Relaxed structures from a DFT study of an O vacancy near the interface of amorphous Al2O3 on amorphous InGaZnO4

They can include metastable forms and reference structures, such as a clean host or a free molecule. Learned potentials proposed many of the starting structures, and made any amorphous part.

A periodic cell (Al104Ga40In40O315Zn40, charge +1, net moment 1 μB), relaxed in HSE06:
539
Lattice="11 11 0 -11 11 0 0 0 25.6374" pbc="T T T"
O -3.411 9.432 0.219
O 7.575 9.515 0.2
O 0.281 9.883 0.24
O 0.32 20.939 0.188
Ga -2.688 3.73 0.314
Ga -2.586 15.061 0.365
In 2.604 3.951 0.486
In 2.627 14.899 0.497
Zn -4.069 11.201 0.632
Zn 6.83 11.243 0.612
O -5.271 7.172 0.651
O 5.718 7.231 0.683
Zn -7.458 11.546 0.669
Zn 3.572 11.503 0.676
In -1.555 20.211 0.926
In -7.378 7.526 1.03
In -1.582 9.048 1.044
O -2.017 5.301 1.095
In 3.591 7.527 1.069
O 1.397 7.679 1.111
O -5.213 14.212 1.134
Ga -5.32 16.327 1.091
Ga 5.689 16.284 1.075
O 1.414 18.749 1.102
In -0.042 6.112 1.15
O 5.832 14.205 1.18
In 0.139 17.116 1.204
O 3.835 5.413 1.283
O 3.835 16.398 1.262
O -1.897 16.625 1.316
O -1.918 2.649 1.622
Zn -0.009 2.875 1.637
O -7.651 9.799 1.555
O 3.346 9.757 1.577
O -7.963 13.202 1.636
O 3.066 13.163 1.648
O -1.91 13.915 1.605
Zn 0.011 13.852 1.601
O 0.378 0.929 1.731
O 0.335 11.945 1.715
Zn 1.473 9.586 1.826
Zn -9.525 9.685 1.822
O 0.92 4.461 2.198
O 5.705 11.273 2.24
O 1.01 15.392 2.172
O -5.195 11.269 2.296
O -1.315 7.509 2.519
O -2.178 10.54 2.478
Ga -5.167 13.098 2.532
O 8.873 10.432 2.572
Ga 5.799 13.066 2.566
O -4.633 5.541 2.866
O -4.62 16.504 2.872
Zn -2.554 5.779 2.951
O -6.727 7.69 3.049
O 4.345 7.685 3.093
Ga -0.606 11.228 3.107
Ga 10.404 11.28 3.136
Zn -2.596 16.661 3.139
In -6.707 9.865 3.43
In 4.329 9.866 3.439
Ga -8.13 13.009 3.438
Ga 2.866 12.983 3.449
Zn -2.161 2.809 3.534
O 0.446 9.69 3.499
Zn -2.114 13.779 3.534
O 0.926 17.659 3.542
O 0.459 20.713 3.51
O 1.109 6.7 3.723
O 7.168 12.94 3.796
O -3.806 13.002 3.765
O -6.37 13.641 3.87
O 4.617 13.638 3.897
Ga 1.363 4.852 3.979
Ga -0.224 7.941 3.951
Zn 4.996 15.644 4
Zn -5.992 15.653 4.015
Ga 1.355 15.816 3.96
Ga -0.275 19.006 3.975
In -3.613 10.874 4.114
O -8.07 11.321 4.107
O 2.934 11.302 4.112
Zn 2.81 18.101 4.174
O -1.712 4.501 4.269
Zn 2.929 7.095 4.281
In -4.997 7.295 4.267
In 6.075 7.328 4.292
In 7.486 10.883 4.272
O 1.656 2.977 4.372
O -4.965 9.35 4.379
O 6.101 9.389 4.38
O 1.673 13.967 4.401
O -1.625 15.418 4.369
O -0.909 1.413 4.536
O -0.857 12.418 4.481
O 3.189 16.194 4.523
O 3.226 5.155 4.59
O -2.993 17.831 4.872
O -3.1 6.875 4.969
Zn 1.66 10.137 5.044
O -8.053 8.76 5.107
O 3.03 8.803 5.147
Zn -9.344 10.174 5.053
O -2.235 10.06 5.489
Ga -5.307 13.37 5.507
Ga 5.701 13.358 5.539
O -4.79 15.159 5.533
O 6.18 15.155 5.525
Zn 0.108 2.901 5.664
O -0.364 8.095 5.74
O 8.811 10.062 5.674
Zn 0.096 13.967 5.675
O -0.31 19.076 5.763
O 0.84 4.877 5.885
O -4.435 11.841 5.91
O 0.87 15.91 5.852
In -2.765 4.99 5.952
O 6.644 11.885 6.027
In -2.737 15.943 6.01
O -5.919 6.792 6.111
O 5.14 6.832 6.128
In 2.772 4.002 6.38
In 2.78 15.005 6.351
In -2.347 8.21 6.536
In -1.215 11.519 6.498
O -6.868 13.292 6.579
O 4.114 13.287 6.574
Zn 0.288 6.524 6.72
O 0.85 10.72 6.725
In 9.822 11.495 6.737
In -2.242 19.22 6.719
O -10.12 10.706 6.753
Zn 0.302 17.5 6.752
In -7.123 8.24 6.91
In 3.941 8.295 6.945
O -1.296 13.584 7.032
O -1.268 2.575 7.089
Zn -8.257 11.908 7.117
Zn 2.716 11.917 7.132
O 1.483 2.507 7.188
O 1.468 13.54 7.194
O -1.616 6.301 7.349
O -6.844 10.343 7.274
O 4.196 10.386 7.319
Zn -5.367 5.372 7.401
Zn -5.362 16.382 7.41
O -1.606 17.24 7.365
O 1.744 7.676 7.613
In -4.628 10.791 7.649
O 1.785 18.622 7.605
O -3.568 4.431 7.789
O -3.943 8.786 7.771
O 7.053 8.783 7.827
In 6.435 10.817 7.767
O -3.585 15.41 7.831
Ga 0.838 9.289 7.925
Ga 0.858 20.233 7.896
O 3.992 4.469 7.989
O 3.975 15.476 7.976
O -2.562 11.393 8.145
O 8.469 11.406 8.39
In -2.912 13.526 8.529
In 8.072 13.565 8.545
Ga 4.383 13.711 8.548
O -0.844 19.867 8.488
O -4.918 12.857 8.648
Ga -6.578 13.697 8.554
O -0.847 9.058 8.663
O 6.059 12.902 8.652
In 0.248 3.031 8.812
In 0.246 14.01 8.834
Zn -2.455 5.542 8.999
O -6.787 8.288 9.01
O 4.216 8.312 9.042
O -7.647 12.129 9.094
O 3.318 12.167 9.111
Zn -2.452 16.481 9.053
Ga -7.104 10.174 9.17
Ga 3.895 10.211 9.199
O -5.077 6.084 9.296
O 5.913 6.099 9.296
O -9.02 9.725 9.34
O 1.992 9.758 9.354
O -0.028 1.061 9.46
O -0.03 12.076 9.539
O -1.544 3.84 9.637
Zn 2.264 7.57 9.571
In -4.698 8.124 9.617
O -1.559 14.769 9.647
Zn 2.26 18.558 9.584
In 6.308 8.126 9.674
O -5.287 10.345 9.765
O 5.684 10.402 9.841
O 1.656 3.905 10.027
In -1.625 10.905 9.982
O 1.661 14.907 10.027
Zn -9.321 11.499 10.077
Ga -1.018 18.922 10.097
O -2.678 7.084 10.22
Ga -1.001 7.91 10.164
Zn 1.668 11.495 10.151
O -2.67 18.05 10.225
Ga 4.703 5.281 10.387
O 0.489 6.916 10.403
In 9.396 11.202 10.436
O -6.495 14.424 10.367
O 4.504 14.424 10.374
Ga 4.705 16.283 10.402
O 0.477 17.93 10.405
Zn -4.857 12.194 10.549
Zn 6.042 12.329 10.565
O -2.907 12.479 10.589
O 7.976 12.714 10.667
O 3.214 6.41 10.78
O 3.224 17.418 10.782
Ga 2.86 3.021 11.187
Ga 2.85 14.028 11.202
O -1.244 9.374 11.325
O -1.255 20.36 11.288
In 1.205 5.335 11.628
In 1.175 16.329 11.618
In -1.839 3.048 11.716
O -8.835 12.406 11.668
O 2.169 12.418 11.718
In -1.813 13.821 11.756
O -7.611 9.354 11.851
O 3.39 9.351 11.863
O 5.438 5.923 12.043
Zn -3.493 6.362 11.985
Ga -6.772 7.512 11.999
Ga 4.221 7.511 11.994
O -5.1 8.471 11.981
O 5.899 8.469 11.962
Zn -3.451 17.262 11.981
O -5.566 5.926 12.054
O -5.743 12.203 12.233
O -0.041 3.692 12.299
O 5.232 12.217 12.276
O -0.063 14.687 12.269
Zn -6.012 10.32 12.432
Zn 5.007 10.324 12.395
O -2.887 15.507 12.4
O -0.903 1.023 12.52
O 2.833 4.232 12.539
O -2.897 4.634 12.458
O 2.837 15.266 12.526
O -0.867 12.078 12.807
Ga 0.904 1.248 12.976
Ga -1.201 8.96 13.13
Ga 0.954 12.264 13.079
Ga -1.2 19.902 13.092
O -2.701 7.788 13.242
O -2.702 18.75 13.216
Ga -8.722 9.104 13.325
Ga 2.294 9.113 13.35
Zn 4.353 4.884 13.446
O 0.546 8.289 13.442
O 0.54 19.261 13.427
O 3.262 7.347 13.526
Zn 4.349 15.886 13.465
O 3.259 18.361 13.528
O 0.594 5.624 13.652
Ga -5.06 13.026 13.691
Ga 5.961 13.028 13.709
O 0.585 16.607 13.661
Ga 6.687 8.431 13.774
Ga -4.315 8.452 13.797
O -3.21 13.175 13.773
O 7.823 13.203 13.772
O -9.503 10.746 13.876
O 1.553 10.752 13.934
O -5.123 14.828 14.03
O 5.883 14.827 14.033
Al 0.064 4.01 14.099
Al -3.259 4.093 14.094
O -4.765 10.198 14.093
O 6.263 10.184 14.077
Al -3.245 15.05 14.065
Al 0.056 14.989 14.055
O 0.874 2.435 14.332
O 1.014 13.536 14.351
O -1.504 9.946 14.628
O 9.504 9.967 14.553
Al 0.652 6.99 14.665
Al 0.644 17.975 14.667
In -1.692 12.072 14.806
In 9.309 12.079 14.767
O -1.575 3.844 14.861
O -1.556 14.801 14.851
O -3.522 16.576 15.041
O -3.546 5.598 15.076
O -7.914 9.243 15.108
O 3.121 9.226 15.123
O -5.261 7.622 15.248
O 5.744 7.598 15.224
Al -7.366 7.518 15.339
Al 3.649 7.501 15.336
O 4.133 5.69 15.355
O -5.686 12.455 15.378
O 5.345 12.453 15.393
O 4.128 16.708 15.36
O -0.792 7.24 15.627
Al -9.085 10.453 15.62
O -0.808 18.255 15.606
Al 1.963 10.437 15.675
Al -4.819 10.943 15.692
Al 6.198 10.925 15.681
O 3.066 3.389 15.811
O 1.981 6.771 15.758
O 3.084 14.41 15.849
Al -5.162 16.683 15.823
O 1.971 17.775 15.763
Al -5.18 5.717 15.862
O 0.679 4.256 16.03
Al -1.182 19.997 16.031
Al 1.391 2.511 16.068
Al 2.457 5.042 16.08
Al -2.356 6.501 16.072
Al -1.157 8.976 16.082
Al 1.415 13.529 16.099
O 0.673 15.269 16.125
Al 2.455 16.051 16.104
Al -2.367 17.501 16.067
O -3.18 11.329 16.23
O 7.843 11.316 16.216
O 8.181 8.269 16.347
O -8.765 11.996 16.303
O 2.252 12.004 16.325
O -2.804 8.253 16.385
O 0.482 9.66 16.388
Al -6.403 13.767 16.412
Al 4.609 13.767 16.422
O 0.449 20.687 16.366
O -0.498 1.875 16.458
O -0.463 12.877 16.476
Al -1.204 3.571 16.672
Al -1.163 14.581 16.672
O 5.537 9.748 16.798
O -5.468 9.761 16.814
O -5.248 15.103 16.784
O 5.745 15.117 16.793
Al 6.51 8.215 16.932
Al -4.481 8.231 16.95
O -2.07 5.152 17.213
O 8.067 13.82 17.247
O -2.059 16.15 17.201
O -7.05 7.676 17.294
O 3.971 7.659 17.297
O -2.913 13.818 17.253
O -4.35 6.402 17.391
O -4.322 17.39 17.357
Al -3.72 4.337 17.634
Al -3.709 15.329 17.625
O -8.276 10.178 17.712
O 2.736 10.164 17.702
Al -6.82 9.32 17.847
Al 4.195 9.307 17.849
Al -3.094 12.163 17.783
Al 7.906 12.159 17.771
O 2.513 5.205 17.851
O -6.704 12.948 17.934
O 4.303 12.938 17.932
O 2.523 16.215 17.873
O 1.531 2.585 18.045
Al 0.995 9.581 18.096
Al -8.365 12.062 18.14
O 1.543 13.581 18.075
Al 0.979 20.598 18.076
Al 2.641 12.06 18.152
Al 2.737 6.87 18.329
Al 2.721 17.885 18.329
O -0.674 3.522 18.49
O -0.674 14.521 18.511
O 1.385 7.946 18.578
O -0.803 9.093 18.567
O 6.494 11.535 18.641
Al -0.108 12.791 18.644
Al 1.146 15.309 18.637
O 1.368 18.962 18.553
O -0.808 20.111 18.567
Al -0.112 1.801 18.65
Al 1.159 4.304 18.653
O -4.26 8.505 18.728
O 6.725 8.488 18.715
O -4.51 11.554 18.652
O -10.136 11.218 18.831
O 0.874 11.203 18.842
O -1.67 11.813 18.757
O 9.325 11.833 18.762
O 0.126 5.748 18.908
O 0.124 16.76 18.905
Al -3.791 17.784 19.15
Al -1.54 5.056 19.214
Al -3.791 6.794 19.16
Al -1.539 16.063 19.206
O -3.53 4.751 19.342
O -2.052 6.839 19.341
Al -0.298 7.44 19.286
O -3.531 15.756 19.335
O -2.054 17.848 19.314
Al -0.305 18.456 19.266
Al -5.872 12.531 19.48
Al 5.128 12.515 19.466
O -6.453 9.356 19.63
O 4.553 9.353 19.634
Al -1.515 10.303 19.656
Al 9.491 10.32 19.654
Al -4.622 9.982 19.791
Al 6.385 9.972 19.787
O 3.486 6.731 19.932
O -7.669 11.91 19.887
O 3.346 11.896 19.885
O 3.452 17.745 19.938
O 1.903 4.243 20.345
O 0.468 1.933 20.445
O -5.052 6.392 20.354
O 5.976 6.397 20.378
O 5.993 13.81 20.445
O 1.857 15.244 20.355
O -3.006 10.177 20.504
O 8.001 10.168 20.497
O 0.443 12.91 20.452
O -4.981 13.808 20.485
Al -6.158 7.77 20.723
Al 4.857 7.771 20.733
Al -10.014 11.214 20.711
Al 0.968 11.197 20.726
Al -4.819 15.634 20.818
Al 6.155 15.629 20.786
O -1.219 4.703 20.941
O -8.926 9.768 20.852
O 2.071 9.76 20.862
Al -7.24 10.492 20.926
Al 3.755 10.483 20.931
O -5.437 11.366 20.874
O 5.579 11.363 20.874
O -1.247 15.748 20.944
O 0.11 7.476 21.013
Al 2.941 16.476 21.044
O 0.107 18.503 20.995
Al 2.972 5.48 21.055
O -0.56 10.367 21.092
O -0.55 21.401 21.083
O -4.808 8.788 21.45
Al 1.326 3.003 21.479
O 6.202 8.8 21.459
Al 1.276 14.001 21.481
O 4.368 15.574 21.625
O 4.4 4.589 21.655
Al 0.069 5.775 21.802
Al 1.667 8.17 21.776
Al -4.374 12.658 21.847
Al 6.605 12.675 21.804
Al 0.042 16.814 21.785
Al 1.67 19.177 21.756
O -7.391 8.211 21.999
O 3.625 8.215 22.008
O 1.834 6.277 22.143
Al -3.408 9.611 22.124
Al 7.6 9.631 22.126
O 1.806 17.27 22.142
O 8.271 13.346 22.243
O -3.807 4.849 22.299
O -2.704 13.369 22.333
O -3.787 15.864 22.349
Al -2.12 4.196 22.384
Al -2.089 15.212 22.415
O -9.99 11.489 22.53
O 0.99 11.469 22.542
O -8.278 13.465 22.504
O 2.667 13.471 22.52
O 0.455 3.973 22.636
O 0.354 14.94 22.634
O -7.138 10.914 22.74
O 3.857 10.942 22.732
Al -0.397 10.24 22.877
Al -6.825 14.376 22.926
Al 4.14 14.367 22.901
Al -0.378 21.262 22.859
O -1.945 9.072 22.99
O 9.075 9.11 22.985
O -4.03 11.084 22.98
O 6.997 11.115 22.995
O -1.198 5.926 23.085
O -5.368 13.396 23.144
O 5.613 13.41 23.107
O -1.194 16.976 23.097
O 0.762 8.852 23.276
Al -8.513 11.861 23.291
Al 2.462 11.852 23.309
O 0.768 19.861 23.261
O -5.961 6.418 23.623
Al -6.84 7.883 23.613
Al 4.158 7.906 23.636
Al -4.412 5.735 23.713
O 5.069 6.453 23.67
Al -1.708 7.452 23.749
Al -5.655 10.79 23.704
Al 5.346 10.839 23.69
Al -4.369 16.798 23.743
Al -1.691 18.504 23.756
Al 8.699 12.727 23.861
Al -2.281 12.764 23.963
O -1.683 3.538 24.2
O -3.403 7.136 24.179
O -5.625 9.092 24.231
O 5.361 9.144 24.24
O -0.998 11.538 24.211
O 9.997 11.536 24.185
O -3.389 18.225 24.187
Al 0.103 3.933 24.324
O -1.678 14.614 24.312
Al 0.135 14.91 24.34
O -6.899 14.479 24.689
O 4.072 14.475 24.669
O 2.844 19.04 24.744
O 2.836 8.039 24.758
O -8.846 11.566 24.949
Al 1.05 8.373 25.004
O 2.155 11.505 24.967
Al -5.291 13.536 25.037
Al 5.723 13.66 25.003
Al 1.072 19.416 24.986
O -4.305 4.585 25.105
O 1.015 5.121 25.221
O -0.727 7.643 25.219
Al -4.425 8.19 25.177
Al 6.554 8.242 25.195
O -5.84 11.754 25.194
O 5.176 11.825 25.168
O -3.527 12.873 25.202
O 7.501 12.956 25.171
O -4.158 15.773 25.228
O 1.036 16.111 25.225
O 0.565 2.579 25.348
O 0.611 13.545 25.328
O -0.724 18.702 25.25
Al 0.453 0.771 25.477
Al 0.447 11.709 25.493
